Relaxed structures: amorphous SiO2/HfO2 with an oxide layer of 75% Ac and 25% Ti

Each slab has the added oxide between SiO2 below and HfO2 above. Learned potentials melted, quenched and relaxed it. DFT then relaxed only its middle, for up to 12 steps.

A slab (Ac6Hf24O109Si24Ti2), relaxed in r2SCAN:
165
Lattice="10.5 0 0 0 10.5 0 0 0 29" pbc="T T F"
O 3.696 0.195 5.006
O 1.957 2.213 5.044
O 0.95 10.071 5.093
O 6.264 9.827 5.206
O 7.103 7.134 5.379
O 8.821 9.131 5.389
Si 2.177 0.62 5.466
O 6.562 4.452 5.474
O 9.173 5.46 5.47
O 1.336 4.87 5.56
O 0.394 7.495 5.721
O 3.919 3.954 5.819
Si 7.304 8.705 5.834
Si 5.102 0.3 5.862
Si 2.313 3.588 5.91
Si 7.601 5.665 5.916
Si 10.387 9.056 5.877
O 5.554 1.892 5.982
Si 0.138 5.901 6.071
Si 5.445 3.518 6.276
O 2.238 0.575 7.074
O 4.855 10.169 7.347
O 6.982 8.707 7.448
O 10.259 9.547 7.42
O 2.057 3.175 7.457
O 7.612 5.646 7.539
O 0.058 5.784 7.685
O 5.776 3.847 7.866
Si 1.889 1.726 8.142
Si 5.565 8.991 8.212
O 4.657 7.613 8.252
O 0.335 1.472 8.538
Si 6.919 4.729 8.67
O 2.57 6.023 8.704
Si 10.296 10.442 8.748
O 7.982 3.406 8.916
Si 0.956 6.212 8.958
O 8.71 0.686 9.073
O 0.708 7.749 9.261
Si 3.624 7.058 9.383
O 2.777 1.388 9.472
Si 8.397 2.104 9.748
O 5.775 9.465 9.76
O 6.634 5.397 10.044
O 2.943 8.364 10.001
O 0.248 9.851 10.105
O 0.535 5.419 10.326
Si 1.412 8.741 10.497
O 4.356 6.306 10.642
Si 2.299 1.13 11.043
O 1.001 2.031 11.246
Si 5.846 6.162 11.235
O 8.24 2.335 11.29
Si 6.308 9.2 11.271
O 7.725 9.94 11.439
O 6.561 7.598 11.474
O 2.125 10.034 11.488
Si 0.18 6.214 11.702
O 0.904 7.716 11.748
O 9.099 6.259 11.955
O 3.502 1.662 12.072
O 5.389 9.678 12.518
O 6.174 5.408 12.61
O 10.02 10.261 12.829
Si 8.443 10.044 12.903
O 0.917 5.449 12.959
Ac 10.192 2.284 13.078
Ac 6.365 2.978 13.401
Hf 7.921 6.58 13.578
Si 3.214 1.437 13.684
O 8.041 8.673 13.731
O 7.874 0.856 13.755
Ac 1.404 8.943 13.961
Si 4.808 9.378 14.04
O 1.69 1.577 14.082
O 3.474 10.35 14.061
O 8.033 4.523 14.336
O 4.207 7.92 14.286
O 4.329 2.245 14.505
Si 0.466 5.62 14.538
O 9.715 6.649 14.541
O 0.229 4.078 14.988
O 5.677 9.834 15.337
O 1.53 6.343 15.512
O 6.959 6.601 15.459
O 0.057 10.081 15.583
O 6.017 3.721 15.825
Ac 8.103 10.073 16.049
Ti 7.338 4.884 16.072
O 2.169 8.644 16.59
O 8.649 2.192 16.675
Ac 4.85 7.529 16.723
Hf 10.273 3.394 16.806
O 1.214 1.906 17.071
Ac 4.754 1.954 17.082
Hf 1.09 10.282 17.206
O 8.781 4.87 17.318
Hf 1.331 6.945 17.474
O 9.924 7.663 17.725
O 6.953 8.505 17.729
O 0.742 4.897 17.925
O 6.734 0.546 18.047
O 6.507 5.8 17.971
O 9.765 0.021 18.127
O 2.935 0.492 18.126
O 3.107 6.316 18.128
Hf 8.16 7.03 18.322
O 6.331 3.023 18.617
O 3.25 3.219 18.599
Hf 8.152 1.976 18.715
O 10.184 2.673 18.801
Ti 1.677 2.187 18.976
O 4.712 8.692 19.131
O 1.329 8.887 19.087
Hf 6.469 9.73 19.538
Hf 2.905 4.949 19.635
Hf 6.607 4.647 19.675
Hf 3.201 9.826 19.725
Hf 10.143 4.498 19.774
Hf 9.947 9.516 19.799
O 8.247 8.495 19.852
O 8.375 5.923 20.041
O 8.304 3.474 20.079
O 4.842 0.514 20.197
O 8.313 0.561 20.196
O 1.36 0.738 20.162
O 1.414 3.501 20.249
O 4.799 5.496 20.199
O 1.199 6.035 20.193
O 3.063 4.72 21.826
O 6.564 4.72 21.823
O 10.06 4.718 21.825
O 3.055 9.969 21.826
O 6.56 9.97 21.826
O 10.058 9.969 21.827
O 3.064 1.997 22.026
O 6.565 1.998 22.023
O 10.063 1.997 22.024
O 3.063 7.248 22.02
O 6.561 7.247 22.017
O 10.063 7.247 22.02
Hf 1.312 0.885 22.312
Hf 4.815 0.887 22.31
Hf 8.313 0.885 22.312
Hf 1.313 6.136 22.307
Hf 4.812 6.136 22.306
Hf 8.312 6.135 22.305
Hf 3.064 3.471 23.412
Hf 6.565 3.474 23.41
Hf 10.063 3.471 23.412
Hf 3.061 8.723 23.41
Hf 6.561 8.72 23.409
Hf 10.061 8.722 23.41
O 1.312 2.325 23.84
O 4.816 2.327 23.837
O 8.314 2.328 23.837
O 1.313 4.766 23.781
O 4.815 4.768 23.779
O 8.312 4.771 23.783
O 1.311 7.576 23.832
O 4.812 7.576 23.833
O 8.31 7.577 23.829
O 1.31 10.017 23.784
O 4.809 10.018 23.782
O 8.311 10.018 23.787

A slab (Ac6Hf24O109Si24Ti2), relaxed in r2SCAN:
165
Lattice="10.5 0 0 0 10.5 0 0 0 30" pbc="T T F"
O 8.274 3.358 5.429
O 6.327 1.685 5.511
O 5.627 4.313 5.745
O 10.084 5.055 5.839
O 4.597 10.316 5.871
O 1.891 0.118 5.97
Si 6.782 3.162 6.001
O 0.167 2.249 6.144
Si 9.652 3.538 6.285
O 1.067 7.062 6.292
O 9.02 7.674 6.311
O 9.786 10.264 6.27
Si 5.993 0.391 6.439
O 7.184 9.766 6.373
O 3.271 8.268 6.511
O 3.303 5.57 6.586
Si 10.114 6.482 6.649
Si 3.222 9.884 6.591
Si 0.534 0.724 6.673
Si 8.67 9.215 6.801
Si 4.653 4.762 7.011
Si 2.508 6.942 7.003
O 6.888 3.154 7.63
O 4.352 3.371 7.847
O 9.363 3.619 7.869
O 5.704 0.952 7.963
O 5.41 5.811 7.976
O 3.261 10.345 8.143
O 9.987 6.098 8.241
O 0.81 0.624 8.303
Si 5.638 2.513 8.436
O 8.748 9.251 8.423
O 2.224 7.022 8.595
Si 9.175 4.836 8.907
O 6.569 7.898 8.921
Si 2.168 0.381 9.193
O 7.698 5.417 9.171
Si 6.348 6.304 9.176
O 2.498 4.492 9.627
Si 7.852 8.677 9.699
O 2.296 1.869 9.876
Si 2.179 6.072 9.931
O 5.994 2.57 9.973
O 9.704 4.122 10.198
Ac 8.101 1.614 10.414
O 2.093 9.818 10.42
O 8.879 7.76 10.63
O 7.297 9.858 10.611
Si 2.367 3.272 10.709
O 0.748 6.107 10.664
O 5.714 6.232 10.671
O 3.191 6.527 11.079
O 4.454 8.709 11.217
Si 10.495 4.859 11.414
Si 4.611 7.098 11.562
O 3.592 3.101 11.736
O 1.107 3.704 11.712
Si 3.115 9.559 11.674
O 3.804 0.453 12.084
O 8.671 3.153 12.141
Si 9.244 7.412 12.222
O 9.487 5.732 12.356
Si 3.726 1.906 12.844
O 8.071 0.788 12.862
O 0.044 8.068 12.91
O 2.437 8.876 12.948
O 7.9 7.695 13.033
O 5.076 7.015 13.067
Si 8.629 2.183 13.422
Ac 6.87 5.303 13.415
Ac 6.355 9.561 13.363
O 5.122 2.015 13.577
O 2.345 1.887 13.703
Si 1.383 7.996 13.89
O 10.119 2.049 14.09
O 1.923 6.569 14.31
O 7.681 2.987 14.439
Si 1.126 2.13 14.749
O 5.203 4.412 14.901
O 1.12 8.835 15.292
O 6.022 0.51 15.394
O 1.174 3.602 15.402
Hf 5.751 2.571 15.518
O 7.877 5.748 15.503
O 6.228 8.554 15.749
O 1.123 0.993 15.9
Ac 3.141 5.031 15.865
Ac 9.258 4.043 16.187
O 3.56 9.838 16.182
O 4.057 2.524 16.623
Ti 1.855 9.929 16.576
Ti 5.376 9.867 16.632
O 7.244 2.727 16.878
Ac 7.248 7.043 17.456
O 4.847 5.962 17.693
O 5.775 0.576 18.127
O 9.456 5.8 18.078
O 1.969 8.595 18.217
O 1.927 0.652 18.282
O 2.011 6.031 18.281
O 5.232 8.608 18.284
O 9.116 0.768 18.444
O 1.97 3.23 18.45
O 9.259 8.491 18.353
O 9.198 3.234 18.539
Hf 3.738 2.079 18.588
Hf 7.366 2.008 18.743
Hf 3.703 7.202 18.734
O 5.509 3.102 18.771
Hf 0.283 7.199 18.773
Hf 0.305 1.873 18.925
O 7.205 5.664 19.614
O 3.845 0.5 19.946
Hf 9.014 4.709 19.921
Hf 5.629 9.824 19.926
Hf 8.979 9.777 19.91
Hf 2.025 4.613 19.965
Hf 5.545 4.619 20.003
Hf 2.087 9.867 19.963
O 7.272 0.521 20.177
O 3.827 5.79 20.173
O 0.347 0.48 20.313
O 0.279 5.798 20.252
O 0.344 3.247 20.445
O 3.651 3.256 20.397
O 7.39 3.283 20.432
O 0.372 8.463 20.393
O 3.719 8.481 20.4
O 7.274 8.539 20.366
O 2.046 4.403 22.07
O 5.547 4.408 22.071
O 9.038 4.408 22.072
O 2.046 9.652 22.065
O 5.547 9.656 22.067
O 9.037 9.657 22.066
O 2.049 1.877 22.261
O 5.551 1.879 22.266
O 9.049 1.881 22.264
O 2.048 7.126 22.263
O 5.549 7.129 22.267
O 9.047 7.129 22.265
Hf 0.299 8.241 22.548
Hf 3.8 8.242 22.549
Hf 0.299 2.992 22.552
Hf 3.799 2.993 22.552
Hf 7.298 2.997 22.555
Hf 7.298 8.246 22.552
Hf 2.049 0.405 23.648
Hf 5.55 0.406 23.652
Hf 9.048 0.407 23.651
Hf 2.049 5.656 23.653
Hf 5.55 5.657 23.656
Hf 9.047 5.658 23.656
O 0.297 4.362 24.023
O 3.799 4.361 24.026
O 7.296 4.364 24.034
O 0.296 9.611 24.018
O 3.798 9.611 24.021
O 7.297 9.613 24.028
O 0.3 1.552 24.077
O 3.798 1.552 24.078
O 7.3 1.554 24.079
O 0.299 6.804 24.078
O 3.798 6.804 24.08
O 7.3 6.805 24.081

A slab (Ac6Hf24O109Si24Ti2), relaxed in r2SCAN:
165
Lattice="10.5 0 0 0 10.5 0 0 0 30" pbc="T T F"
O 10.432 10.447 5.204
O 2.629 0.649 5.305
O 0.204 5.222 5.302
O 7.85 9.579 5.328
O 2.8 4.302 5.422
O 0.784 2.546 5.483
O 5.471 4.987 5.534
O 8.093 5.905 5.493
O 6.049 7.687 5.687
O 9.876 7.841 5.656
O 5.212 10.276 5.701
Si 1.084 0.961 5.786
Si 1.238 4.073 5.883
Si 9.383 9.387 5.897
O 4.524 2.376 6.018
Si 6.55 6.152 6
Si 9.622 6.257 6.003
Si 4.257 4.004 6.117
Si 6.425 9.243 6.085
Si 4.026 0.804 6.174
O 1.032 0.646 7.374
O 1.184 4.244 7.495
O 9.28 9.691 7.503
O 6.723 6.075 7.595
O 9.85 6.064 7.622
O 3.598 0.367 7.707
O 4.113 4.438 7.675
O 6.734 9.429 7.687
Si 2.177 0.593 8.496
O 7.815 1.216 8.541
Si 0.467 5.274 8.515
Si 8.024 10.09 8.451
O 5.628 2.714 8.821
Si 4.616 3.96 9.143
O 1.372 6.513 9.065
Si 6.458 6.369 9.201
O 1.6 9.872 9.348
O 2.288 1.886 9.44
Si 7.064 2.199 9.533
O 8.078 3.447 9.643
O 5.735 7.707 9.743
O 10.374 4.573 9.829
O 5.504 5.169 9.79
O 8.032 9.492 9.93
O 3.283 7.968 9.965
O 7.811 6.349 10.109
O 3.584 3.663 10.336
Si 1.889 7.307 10.379
Si 9.261 3.804 10.678
Si 4.631 8.204 10.846
Si 1.009 10.078 10.841
O 10.013 0.202 10.918
O 7.426 1.367 10.975
Si 2.816 2.102 11
Si 8.423 0.007 11.126
O 0.991 8.457 11.211
O 5.003 9.746 11.209
O 4.315 1.662 11.538
O 1.986 0.63 11.568
O 10.053 2.77 11.638
O 1.905 6.183 11.564
Si 8.03 6.186 11.718
O 8.444 4.598 11.847
O 2.136 3.067 12.206
O 9.29 7.032 12.225
O 4.348 7.496 12.251
Si 4.752 0.346 12.379
O 8.209 9.789 12.536
Ac 4.127 5.024 12.604
O 6.787 6.267 12.738
Si 0.628 3.178 12.845
Ti 0.486 6.523 12.78
O 6.135 0.586 13.259
O 0.404 4.733 13.298
O 3.758 0.061 13.609
O 5.408 3.321 13.646
Ac 7.613 3.11 13.95
Si 7.349 10.161 13.863
O 1.127 7.535 13.996
O 0.343 2.225 14.078
O 4.904 6.406 14.636
O 6.9 8.79 14.596
Ac 3.181 8.466 14.653
O 8.155 0.692 14.779
Hf 6.852 6.805 14.751
O 8.376 5.485 15.03
O 3.225 4.39 15.075
Ac 3.766 2.105 15.266
Ac 10.204 1.114 16.08
O 2.088 10.451 16.053
O 8.442 3.087 16.34
Hf 4.34 5.365 16.349
O 5.555 3.608 16.476
Hf 9.687 4.912 16.529
O 0.321 6.482 16.501
O 6.305 6.372 16.715
O 3.19 7.064 16.677
O 0.57 3.424 16.832
O 3.106 1.977 17.758
Hf 7.026 3.275 17.802
Hf 1.66 6.765 17.927
Hf 2.256 10.288 18.042
O 3.098 4.913 18.091
O 8.349 5.17 18.09
O 8.947 0.641 18.162
O 6.481 1.373 18.164
O 7.55 8.646 18.186
O 4.121 9.558 18.237
O 1.216 8.639 18.258
Hf 1.679 3.297 18.519
Hf 7.06 6.814 18.544
O 0.858 1.269 18.625
O 0.433 5.251 18.802
Ti 7.44 10.339 18.863
O 5.678 4.094 19.161
O 5.214 6.899 19.266
O 8.472 3.05 19.596
Ac 4.598 1.575 19.709
Hf 9.765 1.479 19.864
Hf 9.426 4.815 20.04
Hf 4.172 5.179 19.954
O 2.774 6.84 20.022
Hf 4.193 8.602 19.994
O 3.024 3.406 20.206
O 5.936 10.041 20.177
O 2.712 10.2 20.215
O 0.414 3.198 20.293
O 8.038 6.437 20.35
O 8.34 0.142 20.494
O 5.553 8.241 21.634
O 0.307 5.303 21.681
O 5.533 5.295 21.686
O 0.36 1.182 21.774
O 5.78 1.54 21.927
O 3.046 5.044 21.929
O 0.553 8.438 21.899
O 2.968 8.506 21.87
O 2.985 1.388 22.015
Hf 2.145 3.252 22.157
O 8.24 4.744 22.219
Hf 1.939 6.706 22.175
Hf 1.857 10.202 22.239
Hf 6.972 10.201 22.163
Hf 7.181 6.571 22.346
O 8.216 8.596 22.39
O 8.291 1.112 22.815
Hf 7.093 3.05 23.305
Hf 4.455 8.479 23.284
Hf 9.819 4.93 23.403
Hf 4.575 5.18 23.438
Hf 9.877 8.271 23.441
Hf 4.507 1.293 23.537
Hf 10.052 1.593 23.536
O 3.731 3.257 23.607
O 0.816 3.256 23.682
O 0.625 6.682 23.745
O 5.804 7.009 23.72
O 5.75 10.016 23.733
O 3.312 6.797 23.773
O 3.201 10.139 23.846
O 8.685 6.622 23.864
O 0.224 10.167 23.889
O 8.903 3.202 24.245
O 6.263 4.535 24.224
O 6.033 1.983 24.544

A slab (Ac6Hf24O109Si24Ti2), relaxed in r2SCAN:
165
Lattice="10.5 0 0 0 10.5 0 0 0 30" pbc="T T F"
O 8.019 7.15 5.384
O 6.321 9.27 5.489
O 5.318 6.712 5.635
O 8.17 0.663 5.839
O 4.869 4.063 5.776
O 5.598 1.404 6.011
O 0.346 6.641 6.031
Si 6.573 7.713 5.962
O 3.066 2.214 6.189
Si 6.651 0.181 6.276
O 2.818 5.676 6.282
O 0.367 1.914 6.427
Si 4.449 5.534 6.376
Si 9.285 6.987 6.422
Si 4.62 2.615 6.509
O 8.524 3.012 6.608
Si 9.27 1.555 6.704
O 1.88 10.378 6.754
Si 1.857 1.486 6.986
Si 1.638 6.504 7.033
O 9.398 8.479 7.075
O 8.886 5.684 7.305
O 2.342 7.92 7.353
O 6.735 7.722 7.581
Si 8.494 4.187 7.721
O 6.513 10.289 7.874
O 9.37 0.597 8.027
O 4.791 5.529 7.971
Si 1.972 9.331 7.987
O 4.869 2.918 8.11
Si 9.541 9.507 8.331
O 7.057 4.287 8.421
O 1.124 5.967 8.499
O 2.27 1.735 8.574
O 9.59 3.572 8.749
Si 6.81 8.898 8.691
Si 5.484 4.293 8.766
O 0.569 9.319 8.824
O 3.149 9.835 8.979
O 8.326 9.047 9.316
Si 2.585 0.67 9.764
O 5.751 8.549 9.816
Si 1.327 6.022 10.093
O 1.111 0.516 10.429
Si 9.799 3.812 10.399
O 5.317 4.233 10.365
O 0.643 4.687 10.637
O 2.881 5.973 10.552
O 0.762 7.385 10.83
O 3.525 0.867 11.072
O 10.059 2.397 11.109
O 8.668 4.562 11.289
O 6.397 6.419 11.315
Si 5.815 7.947 11.303
Si 0.343 1.145 11.672
Si 5.759 4.977 11.725
O 4.272 7.821 11.813
Si 3.431 6.467 11.992
O 6.583 8.945 12.245
Si 1.176 8.047 12.254
O 2.063 9.388 12.258
O 9.795 0.154 12.394
Si 2.875 0.321 12.49
O 4.399 5.331 12.592
O 1.584 1.383 12.78
O 6.665 4.154 12.789
Si 8.358 4.555 12.957
O 2.154 6.874 12.959
O 6.519 1.493 13.081
O 10.42 8.234 13.252
O 3.957 0.169 13.632
O 9.229 3.444 13.703
O 8.238 5.948 13.729
Si 9.777 9.694 13.71
Hf 6.302 10.155 13.781
O 8.259 9.586 14.297
Ti 5.976 2.622 14.405
O 4.217 3.038 14.48
O 0.159 10.243 14.936
O 5.403 8.815 14.96
Ac 0.448 2.391 15.095
Ac 6.333 6.497 15.181
O 6.056 1.052 15.595
O 6.623 3.828 15.638
O 1.735 4.391 15.634
O 3.978 5.71 15.659
Ac 1.595 6.73 15.689
Ti 3.527 3.971 15.929
Ac 3.86 10.28 16.18
O 2.653 1.974 16.543
Ac 8.859 9.733 16.772
O 9.77 1.629 16.946
O 10.177 7.663 16.95
O 6.953 7.874 17.123
O 2.867 8.172 17.175
O 4.208 3.69 17.699
Ac 6.554 2.57 17.755
O 4.533 0.911 18.479
Hf 2.87 2.315 18.552
O 1.113 3.355 18.644
O 8.573 3.462 18.641
O 1.355 6.022 18.611
O 8.176 0.74 18.683
O 1.345 0.776 18.697
O 8.269 6.032 18.778
Hf 10.007 2.087 18.904
O 4.792 6.561 18.898
Hf 10.054 7.123 18.86
Hf 2.855 7.446 19.038
Hf 6.735 7.398 19
O 8.66 8.574 19.314
O 0.952 8.423 19.579
O 6.234 9.137 19.905
O 6.332 3.845 19.954
O 3.326 9.118 20.033
O 3.156 3.739 20.155
Hf 4.778 0.022 20.279
Hf 8.284 4.639 20.265
Hf 1.253 4.668 20.267
Hf 4.763 5.012 20.295
Hf 1.456 10.19 20.309
Hf 8.045 10.215 20.322
O 10.005 0.637 20.638
O 10.055 3.511 20.634
O 10.069 6.079 20.706
O 6.502 1.013 20.82
O 3.014 1.061 20.765
O 2.937 6.22 20.782
O 6.574 6.233 20.814
O 1.269 5.02 22.424
O 4.765 5.022 22.427
O 8.274 5.024 22.427
O 1.264 10.271 22.419
O 4.774 10.273 22.42
O 8.269 10.274 22.42
O 1.273 2.3 22.608
O 4.768 2.3 22.613
O 8.27 2.3 22.613
O 1.27 7.546 22.617
O 4.769 7.548 22.615
O 8.268 7.549 22.615
Hf 3.019 1.182 22.898
Hf 6.519 1.183 22.901
Hf 10.021 1.181 22.9
Hf 3.019 6.429 22.91
Hf 6.518 6.432 22.907
Hf 10.019 6.43 22.91
Hf 1.272 3.764 24.006
Hf 4.768 3.765 24.008
Hf 8.272 3.765 24.006
Hf 1.269 9.015 24.004
Hf 4.77 9.017 24.004
Hf 8.269 9.02 24.005
O 3.019 2.612 24.433
O 6.519 2.618 24.429
O 10.023 2.615 24.426
O 3.015 5.056 24.383
O 6.519 5.059 24.378
O 10.024 5.058 24.384
O 3.022 7.866 24.436
O 6.518 7.869 24.433
O 10.017 7.868 24.432
O 3.017 10.306 24.366
O 6.521 10.312 24.376
O 10.018 10.31 24.375

A slab (Ac6Hf24O109Si24Ti2), relaxed in r2SCAN:
165
Lattice="10.5 0 0 0 10.5 0 0 0 30" pbc="T T F"
O 5.676 0.878 5.289
O 5.989 3.707 5.421
O 4.788 8.552 5.505
O 7.83 5.786 5.697
O 5.156 6.067 6.051
O -0.001 6.681 6.144
Si 5.198 10.013 6.108
Si 5.959 2.256 6.171
Si 6.423 5.077 6.197
O 2.629 6.923 6.183
Si 4.192 7.309 6.411
O 8.448 8.192 6.544
O 2.158 2.069 6.565
O 1.403 4.589 6.561
Si 8.938 6.659 6.551
O 8.978 0.225 6.779
O 7.445 2.252 6.794
O 3.774 10.405 6.777
Si 1.363 6.176 6.884
O 10.113 2.678 7.087
O 6.44 9.789 7.129
Si 1.163 3.161 7.247
O 4.737 2.256 7.271
Si 8.029 9.513 7.337
Si 3.377 1.341 7.361
Si 8.837 1.728 7.392
O 6.666 4.734 7.791
O 4.245 7.67 8.008
O 8.926 6.031 8.062
O 1.363 6.406 8.511
O 6.693 7.176 8.632
Si 7.486 5.762 8.745
O 1.645 3.34 8.803
O 2.813 1.052 8.858
O 8.263 9.516 8.947
O 8.643 1.626 8.999
Si 5.213 7.354 9.249
Si 8.915 0.223 9.85
Si 2.571 2.444 9.776
O 4.908 5.937 9.959
O 3.812 3.437 10.082
Si 1.378 6.668 10.082
O 7.547 5.063 10.184
O 5.029 8.647 10.204
O 0.026 10.461 10.185
O 1.522 8.263 10.261
O 2.518 5.735 10.715
Si 3.936 4.928 10.8
O 0.108 6.272 11.03
Si 1.26 9.66 11.023
O 8.034 0.353 11.194
O 1.753 2.163 11.167
O 6.653 2.657 11.241
O 2.884 10.175 11.163
O 9.129 3.385 11.284
Si 7.61 3.963 11.362
Si 4.406 9.567 11.358
O 5.372 0.345 11.648
Si 6.799 1.164 11.912
Ti 0.179 2.859 11.96
O 4.303 4.72 12.313
Si 0.351 5.941 12.613
O 0.811 9.679 12.553
O 4.338 8.584 12.66
O 0.798 4.375 12.8
O 7.377 4.745 12.757
O 9.406 6.315 13.301
O 10.489 1.854 13.361
O 7.088 1.249 13.464
O 1.409 6.755 13.496
Ac 2.368 1.047 13.778
Si 8.174 5.437 13.98
Ac 3.063 4.723 14.301
Si 4.337 8.357 14.252
Ac 10.454 8.582 14.542
O 4.128 2.381 14.677
O 7.258 6.606 14.655
O 5.8 8.879 14.801
O 3.158 9.292 14.848
O 4.299 6.88 14.87
O 8.777 4.389 14.995
Ac 5.857 0.97 15.424
O 8.283 8.973 15.428
Si 7.056 8.001 15.468
O 0.994 0.142 15.591
Ac 9.825 2.395 15.693
O 1.565 3.063 15.688
O 4.004 5.019 16.633
Ti 4.661 6.613 16.848
Hf 2.316 9.689 16.785
O 7.205 2.215 16.905
O 0.555 8.313 16.935
O 3.757 0.489 16.966
O 6.563 7.562 16.972
O 3.372 7.863 17.263
Ac 3.219 2.789 17.621
O 1.318 1.431 18.636
O 5.033 6.508 18.705
O 9.03 1.51 18.844
Hf 7.223 2.744 18.763
O 5.443 3.714 18.816
Hf 0.026 8.207 18.823
O 8.632 9.293 18.761
O 1.965 9.402 18.847
O 8.835 4.031 18.854
O 1.528 4.09 18.862
Hf 7.046 7.991 19.099
O 5.274 9.1 19.062
O 9.079 6.837 19.202
Hf 0.024 2.762 19.427
Hf 3.468 7.908 19.377
O 1.488 6.942 19.491
O 6.814 1.181 20.025
O 3.638 1.198 20.064
Hf 8.772 0.115 20.32
Hf 1.82 0.313 20.336
Hf 5.239 5.089 20.307
Hf 5.195 0.062 20.442
Hf 1.946 5.218 20.445
Hf 8.609 5.305 20.413
O 6.889 6.47 20.413
O 3.633 6.442 20.709
O 0.007 9.352 20.66
O 0.086 1.44 20.91
O 3.535 3.981 20.874
O 7.067 3.978 20.856
O 10.497 4.33 20.905
O 7.127 9.241 20.859
O 3.463 9.273 20.929
O 1.783 5.203 22.522
O 5.28 5.207 22.522
O 8.774 5.207 22.523
O 1.782 10.454 22.523
O 5.281 10.457 22.523
O 8.774 10.458 22.524
O 1.786 2.678 22.714
O 5.286 2.68 22.72
O 8.786 2.682 22.72
O 1.787 7.928 22.715
O 5.287 7.931 22.72
O 8.785 7.932 22.72
Hf 0.036 3.794 23.006
Hf 3.536 3.795 23.006
Hf 7.035 3.797 23.009
Hf 0.037 9.044 23.007
Hf 3.537 9.045 23.008
Hf 7.035 9.048 23.011
Hf 1.786 1.208 24.106
Hf 5.286 1.21 24.109
Hf 8.785 1.211 24.109
Hf 1.786 6.457 24.105
Hf 5.286 6.458 24.108
Hf 8.785 6.461 24.108
O 0.038 2.356 24.533
O 3.534 2.357 24.533
O 7.037 2.36 24.535
O 0.033 5.165 24.474
O 3.536 5.164 24.478
O 7.031 5.167 24.481
O 0.038 7.606 24.532
O 3.535 7.606 24.534
O 7.037 7.609 24.535
O 0.033 10.415 24.476
O 3.537 10.415 24.479
O 7.031 10.418 24.483
